Relaxed point defects in PdGa (P213)

Each is one defect in a periodic cell, named by the atoms that it adds and removes. Nearby atoms may have rearranged, and its site needn't be the most stable one. Unless it was free, the lattice is the bulk crystal's, which may come from another functional.

One interstitial H atom (Ga4HPd4), relaxed in r2SCAN with the lattice free:
9
Lattice="4.9603 -0.0027 -0.0027 4.9575 4.9575 0 4.9575 0 4.9575" pbc="T T T"
Pd 5.651 0.716 0.745
Ga 6.707 3.251 0.798
Ga 3.2 0.877 1.744
Pd 9.243 3.198 1.854
H 10.211 4.705 2.251
Pd 11.718 4.308 3.22
Ga 5.761 1.801 3.381
Pd 8.176 1.783 4.287
Ga 9.082 4.198 4.305
